Relaxed structures from a DFT study of interstitial H in amorphous InGaZnO4 of low density (5.53 g/cm³)

They can include metastable forms and reference structures, such as a clean host or a free molecule. Learned potentials proposed many of the starting structures, and made any amorphous part.

A periodic cell (Ga24HIn24O96Zn24, charge +1), relaxed in HSE06:
169
Lattice="13.19 0 0 0 13.19 0 0 0 13.19" pbc="T T T"
O 1.658 3.656 0.038
O 5.885 11.081 0.021
Zn 8.533 7.648 0.101
In 8.031 4.743 0.163
O 11.311 11.657 0.316
O 5.649 0.893 0.351
In 11.406 4.684 0.362
Ga 3.15 7.209 0.471
Zn 12.118 7.915 0.538
O 0.341 0.723 0.558
Ga 5.804 9.373 0.632
Zn 9.456 12.556 0.601
O 9.937 1.23 0.684
O 4.416 3.733 0.669
O 10.009 8.768 0.667
O 4.675 7.989 1.147
O 7.424 3.027 1.269
Zn 11.767 1.21 1.445
O 7.734 6.437 1.524
O 0.663 11.144 1.578
O 9.784 4.671 1.702
Zn 1.413 4.523 1.757
O 2.273 6.347 1.808
O 3.357 12.608 1.84
O 12.734 4.717 2.006
Ga 12.071 11.274 1.959
O 8.733 11.467 2.002
Zn 1.466 12.96 1.978
In 6.465 1.291 2.188
O 12.898 7.853 2.284
O 6.767 9.168 2.295
In 9.207 2.685 2.397
Ga 4.224 3.816 2.472
In 9.095 9.514 2.484
In 6.01 7.061 2.599
O 11.627 12.818 2.907
O 11.249 2.447 2.963
O 2.539 3.661 3.084
O 5.236 5.21 3.085
Ga 1.247 7.198 3.069
O 11.133 10.185 3.128
O 8.249 1.094 3.248
O 6.088 12.669 3.188
In 9.134 5.895 3.337
O 5.396 2.643 3.406
Ga 4.301 12.348 3.379
O 0.922 0.803 3.548
Ga 11.973 4.079 3.532
O 9.645 7.904 3.671
Zn 11.615 8.332 3.65
In 8.102 12.342 3.783
Ga 6.102 9.905 3.92
Zn 12.282 1.106 4.065
O 8.369 3.909 4.094
O 4.448 10.662 4.066
Ga 6.536 4.353 4.183
O 2.137 8.385 4.195
O 7.177 6.257 4.307
O 10.906 5.276 4.392
O 3.704 0.479 4.498
O 0.879 5.95 4.484
Zn 11.115 11.658 4.486
O 5.414 8.287 4.572
O 7.719 10.401 4.599
Zn 1.638 4.149 4.699
O 13.027 3.353 4.936
Ga 1.997 0.928 4.95
Zn 3.566 9.244 5.143
H 8.673 8.107 5.349
In 4.747 2.056 5.367
O 12.45 8.058 5.396
O 9.448 12.172 5.446
Zn 1.242 7.536 5.646
Zn 12.107 6.117 5.665
Ga 6.472 7.273 5.69
O 5.798 3.765 5.773
O 11.709 1.113 5.888
O 2.512 2.588 5.871
O 12.133 11.115 5.972
Zn 9.056 3.707 6.067
O 8.149 8.104 6.186
O 1.694 12.957 6.338
Ga 12.281 2.757 6.536
In 8.453 10.68 6.746
O 8.118 5.243 6.835
In 10.052 0.39 6.917
In 11.897 9.268 6.912
O 4.921 0.859 7.035
O 8.698 1.965 6.963
O 5.562 6.665 7.089
O 3.452 9.613 7.095
O 10.835 3.687 7.159
O 10.733 6.649 7.16
Zn 6.254 4.859 7.31
O 6.546 11.173 7.312
In 0.049 12.142 7.337
O 13.096 5.328 7.39
Ga 8.929 6.754 7.403
O 1.417 7.589 7.492
Ga 2.007 2.895 7.675
O 10.021 9.608 7.699
In 3.207 13.031 7.753
O 0.275 2.336 7.925
Ga 11.403 5.182 8.085
O 0.296 10.084 8.102
O 2.434 4.553 8.205
Ga 2.039 9.173 8.161
O 8.885 12.369 8.244
Zn 6.826 12.79 8.216
Zn 5.095 10.247 8.256
Ga 1.326 6.016 8.441
O 11.637 13.125 8.387
Zn 5.151 2.077 8.562
O 3.098 1.811 8.785
Zn 4.982 7.389 8.807
O 5.49 3.955 8.881
In 8.277 2.287 8.956
O 3.959 11.655 9.038
O 1.323 12.741 9.015
O 8.798 7.418 9.079
O 6.618 1.112 9.284
Ga 9.99 8.874 9.442
O 5.868 8.967 9.437
O 8.254 4.231 9.543
O 3.234 6.74 9.452
In 13.049 0.984 9.584
Zn 3.83 4.864 9.567
O 11.71 8.149 9.789
O 11.246 5.255 9.894
O 1.916 9.177 10.024
In 10.118 12.528 10.013
O 5.989 6.314 10.169
O 0.784 6.43 10.237
O 11.087 10.697 10.239
O 9.472 1.326 10.267
Ga 6.617 4.644 10.278
In 13.003 9.818 10.268
In 7.292 7.886 10.593
In 2.609 11.713 10.601
Ga 2.894 1.846 10.659
Zn 9.481 5.211 10.703
Ga 12.201 6.607 10.722
Ga 2.291 7.41 10.919
O 8.976 9.248 10.928
O 1.073 1.981 10.967
O 3.668 3.47 11.002
O 11.745 0.496 11.168
O 3.441 0.327 11.447
O 0.664 11.416 11.42
O 6.651 3.965 11.938
O 8.403 6.349 11.871
In 10.348 2.013 11.97
O 9.038 11.822 11.97
Zn 7.491 10.749 12.146
O 3.257 6.082 12.203
In 10.484 10.11 12.235
O 9.765 3.99 12.264
O 12.549 9.279 12.4
Zn 12.704 12.597 12.442
O 11.88 6.404 12.52
O 3.147 10.96 12.475
Ga 3.251 4.296 12.575
O 2.062 8.261 12.618
O 7.043 8.808 12.588
Ga 0.598 2.279 12.723
Zn 5.842 2.646 12.934
O 12.074 2.821 12.94
In 1.316 10.155 13.068
In 4.346 12.527 13.172

A periodic cell (Ga24HIn24O96Zn24, charge +1), relaxed in r2SCAN:
169
Lattice="13.19 0 0 0 13.19 0 0 0 13.19" pbc="T T T"
O 5.952 11.131 -0.001
O 1.742 3.578 0.079
In 8.056 4.727 0.105
Zn 8.386 7.666 0.116
In 11.444 4.68 0.32
O 11.31 11.7 0.324
O 5.512 0.986 0.372
Zn 12.834 7.746 0.37
Ga 3.131 7.196 0.482
O 0.348 0.71 0.561
O 9.666 8.957 0.623
Ga 5.726 9.418 0.584
Zn 9.427 12.575 0.585
O 9.929 1.259 0.682
O 4.509 4.002 0.714
O 4.612 8.027 1.165
O 7.408 3.031 1.274
Zn 11.776 1.192 1.441
O 7.696 6.386 1.526
O 9.805 4.614 1.628
O 0.669 11.166 1.626
Zn 1.456 4.413 1.808
O 2.406 6.219 1.841
O 3.333 12.568 1.799
O 12.785 4.675 1.992
Ga 12.063 11.292 1.961
Zn 1.462 12.981 1.985
O 8.747 11.598 2.065
In 6.46 1.264 2.159
O 13.101 7.809 2.237
O 6.696 9.209 2.251
In 9.226 2.645 2.357
Ga 4.288 3.997 2.521
In 9.049 9.603 2.52
In 6.028 7.135 2.622
O 11.585 12.81 2.932
O 11.254 2.42 2.965
Ga 1.384 7.113 3.098
O 11.153 10.163 3.098
O 2.636 3.676 3.159
In 9.232 5.877 3.219
O 6.067 12.664 3.186
O 5.423 5.269 3.315
O 8.173 1.194 3.37
O 5.402 2.667 3.39
Ga 4.266 12.355 3.351
O 0.879 0.843 3.521
Ga 12.021 4.029 3.524
O 9.77 7.87 3.455
Zn 11.704 8.311 3.502
Ga 6.058 9.945 3.892
In 8.09 12.394 3.86
Zn 12.233 1.054 4.099
O 8.393 4.03 4.089
O 4.403 10.693 4.079
Ga 6.571 4.031 4.16
O 2.221 8.349 4.187
O 10.96 5.26 4.344
O 7.486 6.874 4.336
O 3.642 0.501 4.434
H 8.162 7.592 4.377
O 0.95 5.913 4.516
O 7.733 10.346 4.501
Zn 11.091 11.582 4.503
O 5.355 8.344 4.614
Zn 1.669 4.121 4.767
Ga 1.935 0.912 4.948
O 13.05 3.32 4.949
Zn 3.569 9.261 5.182
O 12.503 8.044 5.291
In 4.69 2.011 5.383
O 9.43 12.087 5.481
Zn 12.175 6.114 5.582
Zn 1.268 7.579 5.637
O 5.931 3.593 5.829
O 11.657 1.113 5.911
O 2.498 2.554 5.892
Ga 6.421 7.489 5.869
O 12.114 10.992 5.964
Zn 9.044 3.782 6.128
O 1.638 12.919 6.316
Ga 12.237 2.762 6.541
O 7.877 8.323 6.629
In 8.371 10.47 6.742
O 8.11 5.377 6.784
In 10.004 0.325 6.942
O 8.707 1.982 6.932
In 11.852 9.106 6.912
O 4.883 0.777 7.023
O 5.371 6.565 6.992
O 10.813 3.769 7.109
O 10.73 6.797 7.097
O 3.407 9.65 7.111
O 6.48 11.177 7.216
Zn 6.28 4.866 7.272
O 13.081 5.354 7.339
In 13.188 12.052 7.335
Ga 8.888 6.933 7.398
O 1.393 7.591 7.486
Ga 1.976 2.85 7.698
In 3.164 12.965 7.746
O 10.043 9.599 7.778
O 0.233 2.321 7.932
Ga 11.366 5.287 8.01
O 0.259 10.02 8.142
O 2.424 4.515 8.188
Ga 2.013 9.161 8.189
Zn 5.092 10.236 8.22
Zn 6.798 12.749 8.179
O 8.823 12.323 8.274
Ga 1.334 5.995 8.405
O 11.606 13.054 8.401
Zn 5.129 2.034 8.519
Zn 4.925 7.335 8.732
O 3.082 1.772 8.794
O 5.467 3.912 8.82
In 8.244 2.261 8.932
O 1.308 12.673 9.004
O 3.993 11.638 9.058
O 8.918 7.274 9.215
O 6.586 1.069 9.259
O 3.195 6.699 9.418
O 5.824 8.902 9.35
O 8.231 4.233 9.47
Zn 3.839 4.836 9.534
Ga 9.978 8.884 9.507
In 13.031 0.94 9.575
O 11.225 5.239 9.825
O 11.698 8.136 9.841
In 10.052 12.491 10.043
O 5.939 6.261 10.108
O 1.931 9.141 10.075
Ga 6.593 4.595 10.223
O 0.777 6.383 10.201
O 9.456 1.322 10.251
In 12.992 9.807 10.309
O 11.066 10.664 10.308
In 7.242 7.851 10.546
Zn 9.423 5.327 10.582
In 2.621 11.654 10.596
Ga 2.907 1.829 10.67
Ga 12.194 6.553 10.67
O 1.078 1.972 10.949
Ga 2.257 7.359 10.912
O 8.828 9.337 10.88
O 3.698 3.459 11.023
O 11.729 0.487 11.171
O 0.685 11.425 11.449
O 3.407 0.287 11.46
In 10.352 2.043 11.935
O 6.682 3.909 11.884
O 8.364 6.363 11.872
O 9.023 11.85 11.977
Zn 7.535 10.64 12.061
O 9.806 4.049 12.166
O 3.234 6.119 12.164
In 10.476 10.1 12.299
O 12.552 9.301 12.445
Zn 12.694 12.601 12.438
O 12.066 6.354 12.49
O 6.87 8.744 12.512
O 3.213 10.844 12.468
Ga 3.276 4.327 12.581
Ga 0.622 2.255 12.712
O 1.834 8.152 12.73
O 12.097 2.801 12.935
Zn 5.8 2.716 12.959
In 1.342 10.197 13.118
In 4.357 12.506 13.144

A periodic cell (Ga24HIn24O96Zn24, charge +1), relaxed in HSE06:
169
Lattice="13.19 0 0 0 13.19 0 0 0 13.19" pbc="T T T"
O 1.736 3.579 0.083
In 8.053 4.721 0.103
Zn 8.406 7.658 0.097
In 11.437 4.673 0.325
O 11.317 11.686 0.321
O 5.552 0.965 0.37
Zn 12.779 7.758 0.384
Ga 3.137 7.204 0.48
O 0.341 0.717 0.557
O 9.685 8.957 0.603
Ga 5.75 9.4 0.576
Zn 9.435 12.558 0.584
O 9.935 1.248 0.682
O 4.493 3.971 0.715
O 4.638 8.009 1.15
O 7.418 3.03 1.275
Zn 11.771 1.178 1.451
O 7.705 6.379 1.514
O 9.804 4.609 1.63
O 0.674 11.162 1.599
Zn 1.454 4.446 1.799
O 2.385 6.259 1.84
O 3.349 12.587 1.799
O 12.776 4.666 1.985
Ga 12.075 11.288 1.956
Zn 1.468 12.98 1.979
O 8.755 11.584 2.077
In 6.466 1.271 2.162
O 13.081 7.818 2.244
O 6.706 9.195 2.246
In 9.227 2.644 2.354
Ga 4.289 3.988 2.519
In 9.07 9.598 2.491
In 6.044 7.122 2.603
O 11.612 12.81 2.927
O 11.25 2.428 2.96
Ga 1.37 7.138 3.105
O 11.158 10.172 3.098
O 2.634 3.71 3.155
In 9.225 5.87 3.208
O 6.072 12.686 3.194
O 8.187 1.177 3.341
O 5.432 5.263 3.289
Ga 4.278 12.359 3.349
O 5.4 2.663 3.387
O 9.753 7.868 3.43
O 0.894 0.823 3.539
Ga 12.014 4.041 3.52
Zn 11.69 8.315 3.513
Ga 6.057 9.927 3.88
In 8.082 12.388 3.854
Zn 12.247 1.075 4.093
O 8.382 4.027 4.083
O 4.412 10.691 4.058
Ga 6.566 4.031 4.153
O 2.185 8.363 4.216
O 10.95 5.273 4.322
O 7.482 6.867 4.322
O 3.652 0.498 4.438
H 8.159 7.579 4.354
O 0.925 5.923 4.502
O 7.709 10.362 4.511
Zn 11.087 11.602 4.492
O 5.354 8.335 4.599
Zn 1.65 4.131 4.756
O 13.034 3.323 4.945
Ga 1.949 0.899 4.959
Zn 3.561 9.271 5.173
O 12.463 8.06 5.323
In 4.676 2.016 5.379
O 9.417 12.083 5.478
Zn 12.091 6.138 5.616
Zn 1.229 7.547 5.648
O 5.902 3.597 5.809
O 11.648 1.114 5.902
O 2.491 2.553 5.89
Ga 6.415 7.483 5.854
O 12.128 11.06 5.966
Zn 9.033 3.77 6.154
O 1.66 12.922 6.337
Ga 12.233 2.754 6.538
O 7.879 8.305 6.603
In 8.361 10.443 6.716
O 8.078 5.356 6.79
In 10.017 0.311 6.936
In 11.863 9.199 6.891
O 4.856 0.805 7.02
O 8.728 1.966 6.965
O 5.368 6.581 6.99
O 10.82 3.757 7.115
O 10.692 6.736 7.103
O 3.41 9.648 7.114
Zn 6.237 4.866 7.261
O 6.516 11.165 7.272
O 13.064 5.374 7.358
Ga 8.866 6.907 7.39
In 0.021 12.08 7.351
O 1.421 7.583 7.491
Ga 1.976 2.851 7.695
O 10.044 9.59 7.756
In 3.173 12.983 7.764
O 0.234 2.325 7.927
Ga 11.36 5.266 8.033
O 0.264 10.036 8.129
O 2.403 4.516 8.191
Ga 2.016 9.16 8.185
Zn 5.088 10.239 8.243
Zn 6.867 12.729 8.229
O 8.869 12.336 8.293
Ga 1.32 5.998 8.415
O 11.628 13.077 8.395
Zn 5.144 2.03 8.522
Zn 4.931 7.329 8.749
O 3.08 1.784 8.801
O 5.461 3.914 8.83
In 8.267 2.237 8.956
O 1.311 12.704 9.014
O 3.963 11.64 9.061
O 8.899 7.285 9.193
O 6.601 1.072 9.261
O 3.201 6.692 9.442
O 5.824 8.9 9.371
O 8.231 4.199 9.487
Zn 3.819 4.822 9.536
Ga 9.977 8.859 9.483
In 13.037 0.959 9.577
O 11.223 5.243 9.844
O 11.693 8.139 9.859
In 10.084 12.497 10.048
O 5.972 6.26 10.101
O 1.906 9.127 10.061
Ga 6.595 4.589 10.225
O 0.771 6.385 10.21
O 9.457 1.308 10.286
In 12.994 9.802 10.302
O 11.088 10.679 10.308
In 7.254 7.849 10.538
Zn 9.425 5.279 10.603
In 2.617 11.693 10.608
Ga 2.902 1.835 10.673
Ga 12.192 6.556 10.683
Ga 2.254 7.362 10.915
O 8.854 9.325 10.867
O 1.079 1.97 10.959
O 3.686 3.459 11.032
O 11.745 0.498 11.164
O 0.688 11.417 11.437
O 3.424 0.304 11.464
O 6.674 3.919 11.891
O 8.375 6.347 11.87
In 10.358 2.033 11.952
Zn 7.534 10.64 12.044
O 9.034 11.834 11.974
O 9.798 4.025 12.19
O 3.221 6.112 12.181
In 10.483 10.099 12.277
O 12.562 9.3 12.438
Zn 12.697 12.597 12.431
O 12.048 6.348 12.5
O 6.893 8.743 12.501
O 3.197 10.885 12.464
Ga 3.268 4.324 12.587
Ga 0.614 2.262 12.716
O 1.876 8.177 12.713
O 12.095 2.815 12.916
Zn 5.804 2.71 12.964
In 1.346 10.196 13.096
In 4.369 12.51 13.148
O 5.937 11.109 13.171

A periodic cell (Ga24HIn24O96Zn24, charge +1), relaxed in r2SCAN:
169
Lattice="13.19 0 0 0 13.19 0 0 0 13.19" pbc="T T T"
O 1.677 3.649 0.004
O 5.95 11.127 0.004
In 8.017 4.753 0.125
Zn 8.349 7.68 0.118
In 11.395 4.707 0.347
O 11.307 11.713 0.325
O 5.588 0.948 0.387
Zn 12.829 7.756 0.391
Ga 3.117 7.207 0.478
O 0.334 0.731 0.574
O 9.648 8.949 0.632
Ga 5.725 9.416 0.588
Zn 9.407 12.585 0.602
O 9.914 1.268 0.714
O 4.436 3.848 0.67
O 4.565 8.071 1.176
O 7.423 3.045 1.263
Zn 11.746 1.174 1.458
O 7.6 6.419 1.52
O 0.667 11.172 1.631
O 9.783 4.706 1.702
Zn 1.457 4.434 1.751
O 2.373 6.23 1.824
O 3.335 12.585 1.811
O 12.782 4.676 1.998
Ga 12.057 11.294 1.956
Zn 1.463 12.995 1.991
O 8.768 11.567 2.067
In 6.474 1.312 2.205
O 6.698 9.188 2.246
O 13.066 7.733 2.279
In 9.199 2.721 2.416
Ga 4.23 3.855 2.482
In 9.03 9.565 2.547
In 5.901 7.124 2.655
O 11.574 12.803 2.935
O 11.237 2.396 3.015
O 2.547 3.586 3.1
Ga 1.408 7.118 3.114
O 11.15 10.175 3.106
O 5.169 5.259 3.188
In 8.992 5.979 3.25
O 6.088 12.678 3.192
O 8.215 1.189 3.37
O 5.414 2.694 3.406
O 9.829 7.834 3.423
Ga 4.287 12.377 3.359
O 0.875 0.84 3.544
Ga 12.124 3.913 3.504
H 11.55 6.056 3.464
Zn 11.733 8.386 3.554
In 8.116 12.399 3.845
Ga 6.085 9.959 3.873
Zn 12.234 0.981 4.131
O 8.413 4.024 4.114
O 4.432 10.71 4.085
Ga 6.537 4.435 4.237
O 11.213 5.462 4.16
O 2.271 8.384 4.151
O 7.149 6.345 4.344
O 3.676 0.525 4.445
O 7.761 10.356 4.48
Zn 11.086 11.567 4.523
O 1.039 5.935 4.572
O 5.412 8.354 4.593
Zn 1.74 4.128 4.76
Ga 1.974 0.943 4.943
O 13.073 3.374 4.994
Zn 3.637 9.267 5.186
O 12.566 8.053 5.305
In 4.777 2.058 5.354
O 9.437 12.08 5.496
Zn 1.369 7.677 5.643
Zn 12.404 6.113 5.699
O 5.917 3.718 5.819
Ga 6.507 7.397 5.771
O 11.647 1.117 5.924
O 2.518 2.581 5.884
O 12.141 10.983 5.966
Zn 8.954 3.727 6.144
O 1.648 12.949 6.314
O 7.942 8.279 6.518
Ga 12.237 2.754 6.556
In 8.372 10.424 6.699
O 8.152 5.358 6.86
In 11.871 9.096 6.933
In 10.002 0.306 6.967
O 4.901 0.823 7.001
O 8.707 1.964 6.991
O 10.817 3.827 6.995
O 5.41 6.611 6.98
O 10.778 6.804 7.084
O 3.412 9.622 7.113
O 6.504 11.165 7.213
Zn 6.289 4.913 7.318
In 0.018 12.056 7.337
O 13.094 5.327 7.409
Ga 8.928 6.944 7.38
O 1.359 7.604 7.493
Ga 1.982 2.865 7.686
In 3.185 12.993 7.726
O 10.049 9.599 7.773
O 0.236 2.332 7.937
Ga 11.345 5.282 8.016
O 2.448 4.53 8.164
Ga 2.016 9.166 8.206
O 0.267 10.03 8.159
Zn 5.099 10.244 8.212
Zn 6.825 12.725 8.2
O 8.831 12.33 8.313
Ga 1.367 6.008 8.429
O 11.617 13.05 8.407
Zn 5.133 2.038 8.519
Zn 4.932 7.365 8.695
O 3.078 1.778 8.783
O 5.488 3.907 8.831
In 8.212 2.238 8.984
O 3.987 11.646 9.033
O 1.32 12.686 9.003
O 8.925 7.3 9.197
O 6.559 1.039 9.283
O 3.191 6.716 9.403
O 5.819 8.922 9.359
O 8.238 4.207 9.524
Zn 3.862 4.855 9.51
Ga 9.982 8.903 9.514
In 13.032 0.937 9.58
O 11.212 5.237 9.832
O 11.703 8.137 9.852
O 5.939 6.27 10.073
O 1.932 9.142 10.087
In 10.053 12.495 10.074
Ga 6.593 4.608 10.24
O 0.782 6.383 10.217
O 9.438 1.32 10.299
In 12.991 9.81 10.327
O 11.062 10.659 10.323
In 7.24 7.859 10.531
Zn 9.421 5.324 10.611
In 2.627 11.686 10.591
Ga 2.898 1.838 10.66
Ga 12.195 6.55 10.679
Ga 2.262 7.366 10.918
O 8.824 9.342 10.887
O 1.068 1.962 10.956
O 3.671 3.479 10.978
O 11.726 0.501 11.181
O 0.685 11.438 11.449
O 3.425 0.309 11.461
O 6.625 3.954 11.912
O 8.348 6.372 11.872
In 10.331 2.049 11.974
O 9.018 11.85 11.994
Zn 7.525 10.642 12.063
O 9.775 4.06 12.213
O 3.253 6.133 12.163
In 10.463 10.101 12.319
Zn 12.694 12.614 12.443
Ga 3.263 4.326 12.545
O 12.061 6.359 12.502
O 6.845 8.743 12.496
O 12.549 9.314 12.475
O 3.212 10.873 12.462
Ga 0.587 2.274 12.709
O 1.819 8.16 12.731
Zn 5.816 2.671 12.942
O 12.067 2.824 12.964
In 1.351 10.215 13.116
In 4.372 12.52 13.156

A periodic cell (Ga24HIn24O96Zn24, charge +1), relaxed in HSE06:
169
Lattice="13.19 0 0 0 13.19 0 0 0 13.19" pbc="T T T"
O 1.673 3.648 0.018
In 8.01 4.748 0.124
Zn 8.372 7.675 0.094
O 11.314 11.699 0.323
O 5.625 0.929 0.382
In 11.387 4.7 0.354
Zn 12.762 7.769 0.41
Ga 3.122 7.214 0.479
O 0.327 0.738 0.573
O 9.665 8.956 0.612
Ga 5.747 9.397 0.573
Zn 9.414 12.568 0.6
O 9.92 1.256 0.715
O 4.418 3.814 0.674
O 4.594 8.05 1.159
O 7.431 3.046 1.266
Zn 11.74 1.159 1.468
O 7.616 6.415 1.509
O 0.673 11.167 1.603
O 9.786 4.698 1.709
Zn 1.453 4.467 1.75
O 2.347 6.274 1.828
O 3.354 12.602 1.807
O 12.77 4.666 1.997
Ga 12.071 11.292 1.95
Zn 1.471 12.993 1.984
O 8.774 11.56 2.083
In 6.477 1.315 2.203
O 6.712 9.177 2.232
O 13.032 7.734 2.292
In 9.196 2.721 2.42
Ga 4.233 3.846 2.483
In 9.043 9.565 2.517
In 5.921 7.111 2.634
O 11.605 12.803 2.931
O 11.23 2.401 3.013
O 2.55 3.635 3.106
O 5.206 5.243 3.15
Ga 1.382 7.141 3.124
O 11.153 10.188 3.106
In 8.992 5.979 3.233
O 6.092 12.692 3.196
O 8.221 1.174 3.344
O 5.398 2.671 3.397
H 11.576 6.049 3.45
O 9.808 7.839 3.398
Ga 4.297 12.379 3.355
Ga 12.111 3.919 3.505
O 0.895 0.826 3.557
Zn 11.711 8.396 3.569
In 8.103 12.395 3.843
Ga 6.082 9.937 3.851
Zn 12.254 1.002 4.125
O 8.413 4.026 4.11
O 11.207 5.474 4.14
O 4.44 10.703 4.059
Ga 6.548 4.439 4.233
O 2.228 8.396 4.18
O 7.153 6.342 4.329
O 3.684 0.513 4.453
O 7.737 10.363 4.48
Zn 11.078 11.593 4.509
O 0.992 5.951 4.567
O 5.407 8.339 4.564
Zn 1.712 4.143 4.758
Ga 1.988 0.934 4.954
O 13.054 3.365 4.99
Zn 3.624 9.276 5.17
In 4.763 2.062 5.343
O 12.522 8.086 5.344
O 9.419 12.071 5.497
Zn 12.306 6.153 5.736
Zn 1.328 7.642 5.657
O 5.887 3.723 5.792
Ga 6.494 7.388 5.752
O 11.645 1.108 5.917
O 2.509 2.584 5.882
O 12.154 11.069 5.966
Zn 8.951 3.712 6.17
O 1.672 12.959 6.337
O 7.94 8.252 6.489
Ga 12.236 2.737 6.557
In 8.357 10.379 6.658
O 8.113 5.328 6.865
In 11.887 9.216 6.912
In 10.017 0.289 6.963
O 4.877 0.854 6.994
O 8.725 1.942 7.014
O 10.821 3.79 7.027
O 5.401 6.625 6.973
O 10.734 6.719 7.074
O 3.416 9.618 7.112
Zn 6.241 4.91 7.305
O 6.549 11.148 7.265
O 13.076 5.348 7.423
Ga 8.905 6.908 7.366
In 0.043 12.1 7.353
O 1.382 7.601 7.506
Ga 1.986 2.867 7.684
O 10.05 9.592 7.745
In 3.198 13.016 7.744
O 0.241 2.335 7.936
Ga 11.338 5.249 8.041
O 0.278 10.059 8.146
O 2.424 4.533 8.171
Ga 2.022 9.169 8.202
Zn 5.097 10.246 8.231
Zn 6.9 12.702 8.247
O 8.882 12.36 8.346
Ga 1.349 6.012 8.441
O 11.643 13.079 8.406
Zn 5.151 2.036 8.52
Zn 4.938 7.356 8.711
O 3.08 1.792 8.791
O 5.478 3.91 8.84
In 8.242 2.209 9.001
O 3.958 11.645 9.032
O 1.327 12.723 9.018
O 8.909 7.315 9.165
O 6.577 1.04 9.28
O 3.196 6.709 9.429
O 5.821 8.918 9.374
O 8.237 4.168 9.54
Zn 3.839 4.84 9.516
Ga 9.983 8.88 9.487
In 13.04 0.96 9.588
O 11.21 5.241 9.853
O 11.7 8.141 9.865
O 5.977 6.268 10.06
O 1.906 9.13 10.074
In 10.087 12.507 10.088
Ga 6.596 4.599 10.24
O 0.775 6.385 10.229
O 9.439 1.311 10.341
In 12.995 9.808 10.32
O 11.083 10.674 10.32
In 7.256 7.855 10.518
Zn 9.423 5.269 10.636
In 2.624 11.725 10.6
Ga 2.894 1.845 10.663
Ga 12.192 6.555 10.692
Ga 2.259 7.368 10.922
O 8.852 9.328 10.872
O 1.072 1.962 10.97
O 3.66 3.479 10.992
O 11.742 0.512 11.179
O 0.688 11.43 11.438
O 3.443 0.325 11.462
O 6.616 3.963 11.919
O 8.359 6.356 11.867
In 10.337 2.043 11.996
Zn 7.525 10.641 12.043
O 9.03 11.832 11.991
O 9.766 4.039 12.242
O 3.239 6.123 12.184
In 10.471 10.101 12.296
Zn 12.699 12.609 12.439
O 12.036 6.356 12.513
O 6.869 8.741 12.48
O 12.558 9.313 12.468
O 3.198 10.913 12.456
Ga 3.254 4.321 12.556
Ga 0.581 2.282 12.717
O 1.863 8.186 12.715
Zn 5.817 2.668 12.948
O 12.066 2.841 12.944
In 1.356 10.213 13.092
O 5.936 11.105 13.172
In 4.386 12.522 13.158
